Relaxed surfaces of Al4SiC4 (P63mc)

Miller indices refer to the conventional cell with roughly a = 3.3 Å, c = 21.7 Å. A slab's termination, or an adsorbate's site, needn't be the most stable one. Unless it was free, the lattice is the bulk crystal's, which may come from another functional.

A (10-10) slab with S added as an adsorbate (48 Al, 48 C, 1 S and 12 Si atoms), relaxed in r2SCAN with the first 62 atoms held:
109
Lattice="6.5521 0 0 0 21.687 0 0 0 21.4857" pbc="T T F"
C 0 10.419 5.76
C 3.276 10.419 5.76
Al 0 12.393 5.786
Al 3.276 12.393 5.786
Al 0 8.559 5.984
Al 3.276 8.559 5.984
Al 0 17.248 5.995
Al 3.276 17.248 5.995
C 0 15.381 6.061
C 3.276 15.381 6.061
Al 1.638 0.22 6.477
Al 4.914 0.22 6.477
C 1.638 2.211 6.488
C 4.914 2.211 6.488
C 1.638 12.889 6.639
C 4.914 12.889 6.639
Si 1.638 14.785 6.707
Si 4.914 14.785 6.707
C 1.638 18.288 6.695
C 4.914 18.288 6.695
C 1.638 7.627 6.841
C 4.914 7.627 6.841
Al 1.638 10.662 6.758
Al 4.914 10.662 6.758
Si 1.638 3.93 6.897
Si 4.914 3.93 6.897
C 0 21.329 7.244
C 3.276 21.329 7.244
Al 0 19.348 7.415
Al 3.276 19.348 7.415
Al 0 1.913 7.484
Al 3.276 1.913 7.484
C 0 4.617 7.549
C 3.276 4.617 7.549
Al 0 6.613 7.651
Al 3.276 6.613 7.651
Al 1.638 17.334 8.511
Al 4.914 17.334 8.511
Al 1.638 12.579 8.584
Al 4.914 12.579 8.584
Al 1.638 8.527 8.713
Al 4.914 8.527 8.713
C 1.638 15.354 8.694
C 4.914 15.354 8.694
C 1.638 10.453 8.756
C 4.914 10.453 8.756
Al 0 21.659 9.282
Al 3.276 21.659 9.282
C 0 2.091 9.405
C 3.276 2.091 9.405
C 0 18.368 9.404
C 3.276 18.368 9.404
Si 0 3.95 9.498
Si 3.276 3.95 9.498
Si 0 14.793 9.488
Si 3.276 14.793 9.488
C 0 7.524 9.581
C 3.276 7.524 9.581
C 0 12.934 9.581
C 3.276 12.934 9.581
Al 0 10.816 9.704
Al 3.276 10.816 9.704
C 1.638 21.292 10.23
C 4.914 21.296 10.229
C 1.638 4.509 10.293
C 4.914 4.507 10.293
Al 1.638 19.366 10.274
Al 4.914 19.372 10.27
Al 1.638 1.734 10.404
Al 4.914 1.734 10.404
Al 1.638 6.487 10.475
Al 4.914 6.483 10.473
Al 3.286 17.452 11.321
Al 6.542 17.451 11.322
C 3.286 15.448 11.403
C 6.543 15.447 11.403
Al 3.291 12.806 11.5
Al 6.538 12.806 11.5
Al 3.285 8.487 11.563
Al 6.543 8.486 11.562
C 3.291 10.466 11.73
C 6.537 10.466 11.729
Si 4.914 14.797 12.115
C 1.638 18.449 12.144
C 4.914 18.465 12.141
Si 1.638 14.922 12.174
Al 1.638 21.499 12.226
Al 4.914 21.494 12.226
C 1.638 2.038 12.35
Si 1.638 3.934 12.284
Si 4.914 3.934 12.285
C 1.638 7.44 12.29
C 4.914 7.431 12.29
C 4.914 2.039 12.35
Al 1.638 10.994 12.443
Al 4.915 11.077 12.502
C 1.639 13.028 12.535
C 4.915 13.065 12.512
C 0 4.531 12.928
C 3.275 4.531 12.928
Al 0.001 6.397 12.993
Al 3.274 6.396 12.993
Al 0.002 19.388 13.003
Al 3.274 19.388 13.003
Al 0 1.538 13.202
Al 3.276 1.538 13.202
C 0.001 21.25 13.223
C 3.276 21.25 13.223
S 1.642 14.096 14.094

A (10-10) slab (48 Al, 48 C and 12 Si atoms), relaxed in r2SCAN with the first 62 atoms held:
108
Lattice="6.5521 0 0 0 21.687 0 0 0 21.4857" pbc="T T F"
C 0 10.419 5.76
C 3.276 10.419 5.76
Al 0 12.393 5.786
Al 3.276 12.393 5.786
Al 0 8.559 5.984
Al 3.276 8.559 5.984
Al 0 17.248 5.995
Al 3.276 17.248 5.995
C 0 15.381 6.061
C 3.276 15.381 6.061
Al 1.638 0.22 6.477
Al 4.914 0.22 6.477
C 1.638 2.211 6.488
C 4.914 2.211 6.488
C 1.638 12.889 6.639
C 4.914 12.889 6.639
Si 1.638 14.785 6.707
Si 4.914 14.785 6.707
C 1.638 18.288 6.695
C 4.914 18.288 6.695
C 1.638 7.627 6.841
C 4.914 7.627 6.841
Al 1.638 10.662 6.758
Al 4.914 10.662 6.758
Si 1.638 3.93 6.897
Si 4.914 3.93 6.897
C 0 21.329 7.244
C 3.276 21.329 7.244
Al 0 19.348 7.415
Al 3.276 19.348 7.415
Al 0 1.913 7.484
Al 3.276 1.913 7.484
C 0 4.617 7.549
C 3.276 4.617 7.549
Al 0 6.613 7.651
Al 3.276 6.613 7.651
Al 1.638 17.334 8.511
Al 4.914 17.334 8.511
Al 1.638 12.579 8.584
Al 4.914 12.579 8.584
Al 1.638 8.527 8.713
Al 4.914 8.527 8.713
C 1.638 15.354 8.694
C 4.914 15.354 8.694
C 1.638 10.453 8.756
C 4.914 10.453 8.756
Al 0 21.659 9.282
Al 3.276 21.659 9.282
C 0 2.091 9.405
C 3.276 2.091 9.405
C 0 18.368 9.404
C 3.276 18.368 9.404
Si 0 3.95 9.498
Si 3.276 3.95 9.498
Si 0 14.793 9.488
Si 3.276 14.793 9.488
C 0 7.524 9.581
C 3.276 7.524 9.581
C 0 12.934 9.581
C 3.276 12.934 9.581
Al 0 10.816 9.704
Al 3.276 10.816 9.704
C 1.638 21.297 10.23
C 4.914 21.296 10.23
C 1.638 4.511 10.292
C 4.914 4.511 10.292
Al 1.638 19.371 10.274
Al 4.914 19.371 10.274
Al 1.638 1.736 10.404
Al 4.914 1.736 10.403
Al 1.638 6.49 10.475
Al 4.914 6.49 10.475
Al 0 17.457 11.335
Al 3.276 17.457 11.335
C 0 15.461 11.436
C 3.276 15.461 11.437
Al 0 12.758 11.501
Al 3.276 12.757 11.501
Al 0 8.505 11.571
Al 3.276 8.504 11.57
C 0 10.486 11.741
C 3.276 10.485 11.741
Si 1.638 14.773 12.088
Si 4.914 14.773 12.088
C 1.638 18.47 12.146
C 4.914 18.47 12.146
Al 1.638 21.505 12.228
Al 4.914 21.505 12.228
C 1.638 2.045 12.348
C 4.914 2.045 12.348
Si 1.638 3.942 12.281
Si 4.914 3.942 12.281
C 1.638 7.445 12.291
C 4.914 7.445 12.291
Al 1.638 11.064 12.508
Al 4.914 11.064 12.508
C 1.638 13.055 12.499
C 4.914 13.055 12.499
C 0 4.539 12.929
C 3.276 4.539 12.928
Al 0 6.405 12.99
Al 3.276 6.405 12.989
Al 0 19.402 13.003
Al 3.276 19.402 13.003
Al 0 1.549 13.202
Al 3.276 1.549 13.202
C 0 21.262 13.227
C 3.276 21.262 13.227

A (10-10) slab (48 Al, 48 C and 12 Si atoms), relaxed in HSE06+D4 with the first 62 atoms held:
108
Lattice="6.5521 0 0 0 21.687 0 0 0 21.4857" pbc="T T F"
C 0 10.419 5.76
C 3.276 10.419 5.76
Al 0 12.393 5.786
Al 3.276 12.393 5.786
Al 0 8.559 5.984
Al 3.276 8.559 5.984
Al 0 17.248 5.995
Al 3.276 17.248 5.995
C 0 15.381 6.061
C 3.276 15.381 6.061
Al 1.638 0.22 6.477
Al 4.914 0.22 6.477
C 1.638 2.211 6.488
C 4.914 2.211 6.488
C 1.638 12.889 6.639
C 4.914 12.889 6.639
Si 1.638 14.785 6.707
Si 4.914 14.785 6.707
C 1.638 18.288 6.695
C 4.914 18.288 6.695
C 1.638 7.627 6.841
C 4.914 7.627 6.841
Al 1.638 10.662 6.758
Al 4.914 10.662 6.758
Si 1.638 3.93 6.897
Si 4.914 3.93 6.897
C 0 21.329 7.244
C 3.276 21.329 7.244
Al 0 19.348 7.415
Al 3.276 19.348 7.415
Al 0 1.913 7.484
Al 3.276 1.913 7.484
C 0 4.617 7.549
C 3.276 4.617 7.549
Al 0 6.613 7.651
Al 3.276 6.613 7.651
Al 1.638 17.334 8.511
Al 4.914 17.334 8.511
Al 1.638 12.579 8.584
Al 4.914 12.579 8.584
Al 1.638 8.527 8.713
Al 4.914 8.527 8.713
C 1.638 15.354 8.694
C 4.914 15.354 8.694
C 1.638 10.453 8.756
C 4.914 10.453 8.756
Al 0 21.659 9.282
Al 3.276 21.659 9.282
C 0 2.091 9.405
C 3.276 2.091 9.405
C 0 18.368 9.404
C 3.276 18.368 9.404
Si 0 3.95 9.498
Si 3.276 3.95 9.498
Si 0 14.793 9.488
Si 3.276 14.793 9.488
C 0 7.524 9.581
C 3.276 7.524 9.581
C 0 12.934 9.581
C 3.276 12.934 9.581
Al 0 10.816 9.704
Al 3.276 10.816 9.704
C 1.638 21.295 10.206
C 4.914 21.295 10.206
C 1.638 4.512 10.259
C 4.914 4.512 10.259
Al 1.638 19.373 10.254
Al 4.914 19.373 10.254
Al 1.638 1.729 10.382
Al 4.914 1.729 10.382
Al 1.638 6.484 10.46
Al 4.914 6.484 10.46
Al 0 17.459 11.302
Al 3.276 17.459 11.302
C 0 15.464 11.42
C 3.276 15.464 11.42
Al 0 8.5 11.534
Al 3.276 8.5 11.534
Al 0 12.743 11.485
Al 3.276 12.743 11.485
C 0 10.483 11.728
C 3.276 10.483 11.728
Si 1.638 14.762 12.031
Si 4.914 14.762 12.031
C 1.638 18.473 12.117
C 4.914 18.473 12.117
Si 1.638 3.95 12.227
Si 4.914 3.95 12.227
Al 1.638 21.508 12.192
Al 4.914 21.508 12.192
C 1.638 2.054 12.313
C 4.914 2.054 12.313
C 1.638 7.448 12.263
C 4.914 7.448 12.263
Al 1.638 11.059 12.475
Al 4.914 11.059 12.475
C 1.638 13.057 12.473
C 4.914 13.057 12.473
C 0 4.541 12.862
C 3.276 4.541 12.862
Al 0 6.399 12.938
Al 3.276 6.399 12.938
Al 0 19.414 12.948
Al 3.276 19.414 12.948
Al 0 1.555 13.144
Al 3.276 1.555 13.144
C 0 21.268 13.183
C 3.276 21.268 13.183

A (10-10) slab with O added as an adsorbate (48 Al, 48 C, 1 O and 12 Si atoms), relaxed in HSE06+D4 with the first 62 atoms held:
109
Lattice="6.5521 0 0 0 21.687 0 0 0 21.4857" pbc="T T F"
C 0 10.419 5.76
C 3.276 10.419 5.76
Al 0 12.393 5.786
Al 3.276 12.393 5.786
Al 0 8.559 5.984
Al 3.276 8.559 5.984
Al 0 17.248 5.995
Al 3.276 17.248 5.995
C 0 15.381 6.061
C 3.276 15.381 6.061
Al 1.638 0.22 6.477
Al 4.914 0.22 6.477
C 1.638 2.211 6.488
C 4.914 2.211 6.488
C 1.638 12.889 6.639
C 4.914 12.889 6.639
Si 1.638 14.785 6.707
Si 4.914 14.785 6.707
C 1.638 18.288 6.695
C 4.914 18.288 6.695
C 1.638 7.627 6.841
C 4.914 7.627 6.841
Al 1.638 10.662 6.758
Al 4.914 10.662 6.758
Si 1.638 3.93 6.897
Si 4.914 3.93 6.897
C 0 21.329 7.244
C 3.276 21.329 7.244
Al 0 19.348 7.415
Al 3.276 19.348 7.415
Al 0 1.913 7.484
Al 3.276 1.913 7.484
C 0 4.617 7.549
C 3.276 4.617 7.549
Al 0 6.613 7.651
Al 3.276 6.613 7.651
Al 1.638 17.334 8.511
Al 4.914 17.334 8.511
Al 1.638 12.579 8.584
Al 4.914 12.579 8.584
Al 1.638 8.527 8.713
Al 4.914 8.527 8.713
C 1.638 15.354 8.694
C 4.914 15.354 8.694
C 1.638 10.453 8.756
C 4.914 10.453 8.756
Al 0 21.659 9.282
Al 3.276 21.659 9.282
C 0 2.091 9.405
C 3.276 2.091 9.405
C 0 18.368 9.404
C 3.276 18.368 9.404
Si 0 3.95 9.498
Si 3.276 3.95 9.498
Si 0 14.793 9.488
Si 3.276 14.793 9.488
C 0 7.524 9.581
C 3.276 7.524 9.581
C 0 12.934 9.581
C 3.276 12.934 9.581
Al 0 10.816 9.704
Al 3.276 10.816 9.704
C 1.632 21.302 10.218
C 4.92 21.302 10.218
C 1.633 4.525 10.263
C 4.919 4.525 10.263
Al 1.636 19.38 10.269
Al 4.916 19.38 10.269
Al 1.638 1.706 10.365
Al 4.914 1.706 10.365
Al 1.641 6.489 10.436
Al 4.911 6.489 10.436
Al 0 17.479 11.314
Al 3.276 17.472 11.317
C 0 15.467 11.425
C 3.276 15.462 11.424
Al 3.276 8.467 11.547
Al 0 12.756 11.484
Al 3.276 12.767 11.483
Al 0 8.463 11.578
C 3.276 10.445 11.736
C 0 10.453 11.736
Si 1.636 14.767 12.035
Si 4.916 14.767 12.035
C 1.635 18.481 12.122
C 4.917 18.481 12.122
Si 1.676 3.909 12.178
Si 4.876 3.909 12.178
Al 1.604 21.599 12.232
Al 4.947 21.599 12.232
C 1.642 2.041 12.267
C 4.91 2.041 12.267
C 1.623 7.37 12.276
C 4.929 7.37 12.276
Al 1.639 11.058 12.465
Al 4.913 11.058 12.465
C 1.638 13.054 12.467
C 4.914 13.054 12.467
C 3.276 4.501 12.874
Al 0 6.272 12.945
Al 3.276 6.354 12.94
Al 3.276 19.463 12.94
C 0 4.36 12.97
Al 0 19.388 13.041
Al 3.276 1.583 13.156
C 3.276 21.315 13.177
Al 0 2.108 13.29
C 0 21.253 13.308
O 0 0.614 14.291

A (10-10) slab with S added as an adsorbate (48 Al, 48 C, 1 S and 12 Si atoms), relaxed in HSE06+D4 with the first 62 atoms held:
109
Lattice="6.5521 0 0 0 21.687 0 0 0 21.4857" pbc="T T F"
C 0 10.419 5.76
C 3.276 10.419 5.76
Al 0 12.393 5.786
Al 3.276 12.393 5.786
Al 0 8.559 5.984
Al 3.276 8.559 5.984
Al 0 17.248 5.995
Al 3.276 17.248 5.995
C 0 15.381 6.061
C 3.276 15.381 6.061
Al 1.638 0.22 6.477
Al 4.914 0.22 6.477
C 1.638 2.211 6.488
C 4.914 2.211 6.488
C 1.638 12.889 6.639
C 4.914 12.889 6.639
Si 1.638 14.785 6.707
Si 4.914 14.785 6.707
C 1.638 18.288 6.695
C 4.914 18.288 6.695
C 1.638 7.627 6.841
C 4.914 7.627 6.841
Al 1.638 10.662 6.758
Al 4.914 10.662 6.758
Si 1.638 3.93 6.897
Si 4.914 3.93 6.897
C 0 21.329 7.244
C 3.276 21.329 7.244
Al 0 19.348 7.415
Al 3.276 19.348 7.415
Al 0 1.913 7.484
Al 3.276 1.913 7.484
C 0 4.617 7.549
C 3.276 4.617 7.549
Al 0 6.613 7.651
Al 3.276 6.613 7.651
Al 1.638 17.334 8.511
Al 4.914 17.334 8.511
Al 1.638 12.579 8.584
Al 4.914 12.579 8.584
Al 1.638 8.527 8.713
Al 4.914 8.527 8.713
C 1.638 15.354 8.694
C 4.914 15.354 8.694
C 1.638 10.453 8.756
C 4.914 10.453 8.756
Al 0 21.659 9.282
Al 3.276 21.659 9.282
C 0 2.091 9.405
C 3.276 2.091 9.405
C 0 18.368 9.404
C 3.276 18.368 9.404
Si 0 3.95 9.498
Si 3.276 3.95 9.498
Si 0 14.793 9.488
Si 3.276 14.793 9.488
C 0 7.524 9.581
C 3.276 7.524 9.581
C 0 12.934 9.581
C 3.276 12.934 9.581
Al 0 10.816 9.704
Al 3.276 10.816 9.704
C 1.627 21.306 10.237
C 4.926 21.306 10.237
C 1.633 4.532 10.255
C 4.919 4.532 10.255
Al 1.638 19.383 10.276
Al 4.914 19.383 10.276
Al 1.638 1.704 10.374
Al 4.914 1.704 10.374
Al 1.643 6.495 10.436
Al 4.91 6.495 10.436
Al 0 17.448 11.275
Al 3.276 17.454 11.31
C 0 15.45 11.418
C 3.276 15.45 11.42
Al 3.276 8.476 11.541
Al 0 12.757 11.484
Al 3.276 12.763 11.484
Al 0 8.472 11.571
C 0 10.458 11.734
C 3.276 10.451 11.735
Si 1.638 14.761 12.035
Si 4.914 14.761 12.035
C 1.638 18.445 12.109
C 4.914 18.445 12.109
Si 1.687 3.927 12.156
Si 4.865 3.927 12.156
C 1.636 2.061 12.276
C 4.916 2.061 12.277
C 1.622 7.385 12.272
C 4.93 7.385 12.272
Al 1.574 21.634 12.273
Al 4.978 21.634 12.273
Al 1.638 11.058 12.468
Al 4.914 11.058 12.468
C 1.638 13.051 12.471
C 4.914 13.051 12.471
C 0 4.391 12.947
C 3.276 4.528 12.851
Al 0 6.294 12.942
Al 3.276 6.374 12.938
Al 3.276 19.467 12.915
Al 0 19.312 12.981
Al 3.276 1.591 13.173
C 3.276 21.316 13.153
Al 0 2.287 13.333
C 0 21.15 13.317
S 0 0.546 14.784

A (10-10) slab with H added as an adsorbate (48 Al, 48 C, 1 H and 12 Si atoms, net moment 1 μB), relaxed in r2SCAN with the first 62 atoms held:
109
Lattice="6.5521 0 0 0 21.687 0 0 0 21.4857" pbc="T T F"
C 0 10.419 5.76
C 3.276 10.419 5.76
Al 0 12.393 5.786
Al 3.276 12.393 5.786
Al 0 8.559 5.984
Al 3.276 8.559 5.984
Al 0 17.248 5.995
Al 3.276 17.248 5.995
C 0 15.381 6.061
C 3.276 15.381 6.061
Al 1.638 0.22 6.477
Al 4.914 0.22 6.477
C 1.638 2.211 6.488
C 4.914 2.211 6.488
C 1.638 12.889 6.639
C 4.914 12.889 6.639
Si 1.638 14.785 6.707
Si 4.914 14.785 6.707
C 1.638 18.288 6.695
C 4.914 18.288 6.695
C 1.638 7.627 6.841
C 4.914 7.627 6.841
Al 1.638 10.662 6.758
Al 4.914 10.662 6.758
Si 1.638 3.93 6.897
Si 4.914 3.93 6.897
C 0 21.329 7.244
C 3.276 21.329 7.244
Al 0 19.348 7.415
Al 3.276 19.348 7.415
Al 0 1.913 7.484
Al 3.276 1.913 7.484
C 0 4.617 7.549
C 3.276 4.617 7.549
Al 0 6.613 7.651
Al 3.276 6.613 7.651
Al 1.638 17.334 8.511
Al 4.914 17.334 8.511
Al 1.638 12.579 8.584
Al 4.914 12.579 8.584
Al 1.638 8.527 8.713
Al 4.914 8.527 8.713
C 1.638 15.354 8.694
C 4.914 15.354 8.694
C 1.638 10.453 8.756
C 4.914 10.453 8.756
Al 0 21.659 9.282
Al 3.276 21.659 9.282
C 0 2.091 9.405
C 3.276 2.091 9.405
C 0 18.368 9.404
C 3.276 18.368 9.404
Si 0 3.95 9.498
Si 3.276 3.95 9.498
Si 0 14.793 9.488
Si 3.276 14.793 9.488
C 0 7.524 9.581
C 3.276 7.524 9.581
C 0 12.934 9.581
C 3.276 12.934 9.581
Al 0 10.816 9.704
Al 3.276 10.816 9.704
C 1.64 4.531 10.314
C 4.912 4.53 10.314
Al 1.642 19.371 10.289
Al 4.91 19.371 10.289
C 1.628 21.309 10.285
C 4.926 21.31 10.288
Al 1.637 1.701 10.386
Al 4.915 1.701 10.387
Al 1.639 6.514 10.445
Al 4.913 6.513 10.445
Al 0 17.404 11.269
Al 3.277 17.414 11.33
C 0 15.427 11.426
C 3.276 15.425 11.429
Al 0 12.793 11.5
Al 3.276 12.809 11.498
Al 0 8.505 11.602
Al 3.276 8.501 11.568
C 3.276 10.448 11.742
C 0 10.46 11.742
Si 1.637 14.786 12.147
Si 4.915 14.786 12.147
C 1.65 18.426 12.128
C 4.903 18.427 12.128
Si 1.73 3.991 12.188
Si 4.82 3.99 12.188
C 1.655 2.075 12.334
C 4.894 2.075 12.337
C 1.621 7.384 12.301
C 4.931 7.384 12.301
Al 1.572 21.597 12.313
Al 4.979 21.6 12.318
Al 1.64 11.075 12.495
Al 4.912 11.074 12.495
C 1.638 13.04 12.499
C 4.914 13.04 12.499
C 6.551 4.425 12.986
C 3.275 4.555 12.978
Al 0 6.339 12.974
Al 3.276 6.416 12.995
Al 0.001 19.232 12.979
Al 3.275 19.426 12.954
Al 3.273 1.576 13.232
Al -0.001 2.456 13.154
C 3.275 21.303 13.237
C 0 21.077 13.309
H 0.01 21.425 14.347

A (10-10) slab with H added as an adsorbate (48 Al, 48 C, 1 H and 12 Si atoms, net moment 1 μB), relaxed in r2SCAN with the first 62 atoms held:
109
Lattice="6.5521 0 0 0 21.687 0 0 0 21.4857" pbc="T T F"
C 0 10.419 5.76
C 3.276 10.419 5.76
Al 0 12.393 5.786
Al 3.276 12.393 5.786
Al 0 8.559 5.984
Al 3.276 8.559 5.984
Al 0 17.248 5.995
Al 3.276 17.248 5.995
C 0 15.381 6.061
C 3.276 15.381 6.061
Al 1.638 0.22 6.477
Al 4.914 0.22 6.477
C 1.638 2.211 6.488
C 4.914 2.211 6.488
C 1.638 12.889 6.639
C 4.914 12.889 6.639
Si 1.638 14.785 6.707
Si 4.914 14.785 6.707
C 1.638 18.288 6.695
C 4.914 18.288 6.695
C 1.638 7.627 6.841
C 4.914 7.627 6.841
Al 1.638 10.662 6.758
Al 4.914 10.662 6.758
Si 1.638 3.93 6.897
Si 4.914 3.93 6.897
C 0 21.329 7.244
C 3.276 21.329 7.244
Al 0 19.348 7.415
Al 3.276 19.348 7.415
Al 0 1.913 7.484
Al 3.276 1.913 7.484
C 0 4.617 7.549
C 3.276 4.617 7.549
Al 0 6.613 7.651
Al 3.276 6.613 7.651
Al 1.638 17.334 8.511
Al 4.914 17.334 8.511
Al 1.638 12.579 8.584
Al 4.914 12.579 8.584
Al 1.638 8.527 8.713
Al 4.914 8.527 8.713
C 1.638 15.354 8.694
C 4.914 15.354 8.694
C 1.638 10.453 8.756
C 4.914 10.453 8.756
Al 0 21.659 9.282
Al 3.276 21.659 9.282
C 0 2.091 9.405
C 3.276 2.091 9.405
C 0 18.368 9.404
C 3.276 18.368 9.404
Si 0 3.95 9.498
Si 3.276 3.95 9.498
Si 0 14.793 9.488
Si 3.276 14.793 9.488
C 0 7.524 9.581
C 3.276 7.524 9.581
C 0 12.934 9.581
C 3.276 12.934 9.581
Al 0 10.816 9.704
Al 3.276 10.816 9.704
C 1.638 21.291 10.225
C 4.914 21.289 10.226
C 1.638 4.516 10.294
C 4.914 4.516 10.294
Al 1.638 19.354 10.272
Al 4.914 19.352 10.274
Al 1.638 1.717 10.412
Al 4.914 1.717 10.413
Al 1.638 6.506 10.473
Al 4.914 6.506 10.473
Al 0.002 17.404 11.328
Al 3.274 17.404 11.328
C 0.007 15.425 11.389
C 3.268 15.425 11.389
Al 0.045 12.848 11.505
Al 3.23 12.848 11.505
Al 0.001 8.534 11.584
Al 3.275 8.535 11.584
C 0.006 10.475 11.726
C 3.269 10.475 11.726
Si 4.914 14.788 12.041
C 1.638 18.463 12.132
C 4.914 18.457 12.141
Al 1.638 21.429 12.216
Al 4.914 21.428 12.217
Si 1.638 3.933 12.25
Si 4.914 3.933 12.25
C 1.638 7.435 12.296
C 4.914 7.435 12.295
C 1.638 2.044 12.367
C 4.914 2.044 12.367
Al 4.914 11.106 12.437
Si 1.638 14.865 12.369
Al 1.638 11.114 12.508
C 1.638 13.044 12.538
C 4.914 13.074 12.455
C 0 4.559 12.87
C 3.276 4.559 12.872
Al 0 6.43 12.979
Al 3.276 6.431 12.98
Al 0.002 19.35 12.999
Al 3.275 19.35 12.999
Al 0 1.482 13.186
Al 3.276 1.482 13.186
C 0 21.217 13.215
C 3.276 21.217 13.215
H 1.638 15.643 13.641

A (10-10) slab with H added as an adsorbate (48 Al, 48 C, 1 H and 12 Si atoms, net moment 1 μB), relaxed in HSE06+D4 with the first 62 atoms held:
109
Lattice="6.5521 0 0 0 21.687 0 0 0 21.4857" pbc="T T F"
C 0 10.419 5.76
C 3.276 10.419 5.76
Al 0 12.393 5.786
Al 3.276 12.393 5.786
Al 0 8.559 5.984
Al 3.276 8.559 5.984
Al 0 17.248 5.995
Al 3.276 17.248 5.995
C 0 15.381 6.061
C 3.276 15.381 6.061
Al 1.638 0.22 6.477
Al 4.914 0.22 6.477
C 1.638 2.211 6.488
C 4.914 2.211 6.488
C 1.638 12.889 6.639
C 4.914 12.889 6.639
Si 1.638 14.785 6.707
Si 4.914 14.785 6.707
C 1.638 18.288 6.695
C 4.914 18.288 6.695
C 1.638 7.627 6.841
C 4.914 7.627 6.841
Al 1.638 10.662 6.758
Al 4.914 10.662 6.758
Si 1.638 3.93 6.897
Si 4.914 3.93 6.897
C 0 21.329 7.244
C 3.276 21.329 7.244
Al 0 19.348 7.415
Al 3.276 19.348 7.415
Al 0 1.913 7.484
Al 3.276 1.913 7.484
C 0 4.617 7.549
C 3.276 4.617 7.549
Al 0 6.613 7.651
Al 3.276 6.613 7.651
Al 1.638 17.334 8.511
Al 4.914 17.334 8.511
Al 1.638 12.579 8.584
Al 4.914 12.579 8.584
Al 1.638 8.527 8.713
Al 4.914 8.527 8.713
C 1.638 15.354 8.694
C 4.914 15.354 8.694
C 1.638 10.453 8.756
C 4.914 10.453 8.756
Al 0 21.659 9.282
Al 3.276 21.659 9.282
C 0 2.091 9.405
C 3.276 2.091 9.405
C 0 18.368 9.404
C 3.276 18.368 9.404
Si 0 3.95 9.498
Si 3.276 3.95 9.498
Si 0 14.793 9.488
Si 3.276 14.793 9.488
C 0 7.524 9.581
C 3.276 7.524 9.581
C 0 12.934 9.581
C 3.276 12.934 9.581
Al 0 10.816 9.704
Al 3.276 10.816 9.704
C 1.639 4.531 10.286
C 4.913 4.531 10.286
Al 1.641 19.372 10.268
Al 4.911 19.372 10.268
C 1.627 21.309 10.264
C 4.926 21.309 10.264
Al 1.638 1.697 10.367
Al 4.914 1.698 10.367
Al 1.641 6.508 10.426
Al 4.911 6.508 10.426
Al 0 17.399 11.238
Al 3.276 17.412 11.294
C 0 15.427 11.413
C 3.276 15.427 11.414
Al 3.276 8.5 11.531
Al 0 12.777 11.483
Al 3.276 12.788 11.482
Al 0 8.501 11.563
C 3.276 10.445 11.73
C 0 10.456 11.73
Si 1.73 3.993 12.147
Si 4.822 3.993 12.147
Si 1.638 14.773 12.084
Si 4.914 14.773 12.084
C 1.649 18.428 12.097
C 4.903 18.428 12.097
C 1.658 2.079 12.304
C 4.893 2.08 12.304
C 1.621 7.383 12.271
C 4.931 7.383 12.271
Al 1.571 21.597 12.278
Al 4.98 21.597 12.278
Al 1.639 11.072 12.462
Al 4.913 11.072 12.462
C 1.638 13.039 12.473
C 4.914 13.039 12.473
C 0 4.422 12.934
C 3.276 4.556 12.924
Al 0 6.333 12.92
Al 3.276 6.411 12.938
Al 0 19.243 12.921
Al 3.276 19.433 12.894
Al 0 2.453 13.099
Al 3.276 1.57 13.175
C 3.276 21.305 13.19
C 0 21.085 13.27
H 0.001 21.405 14.316
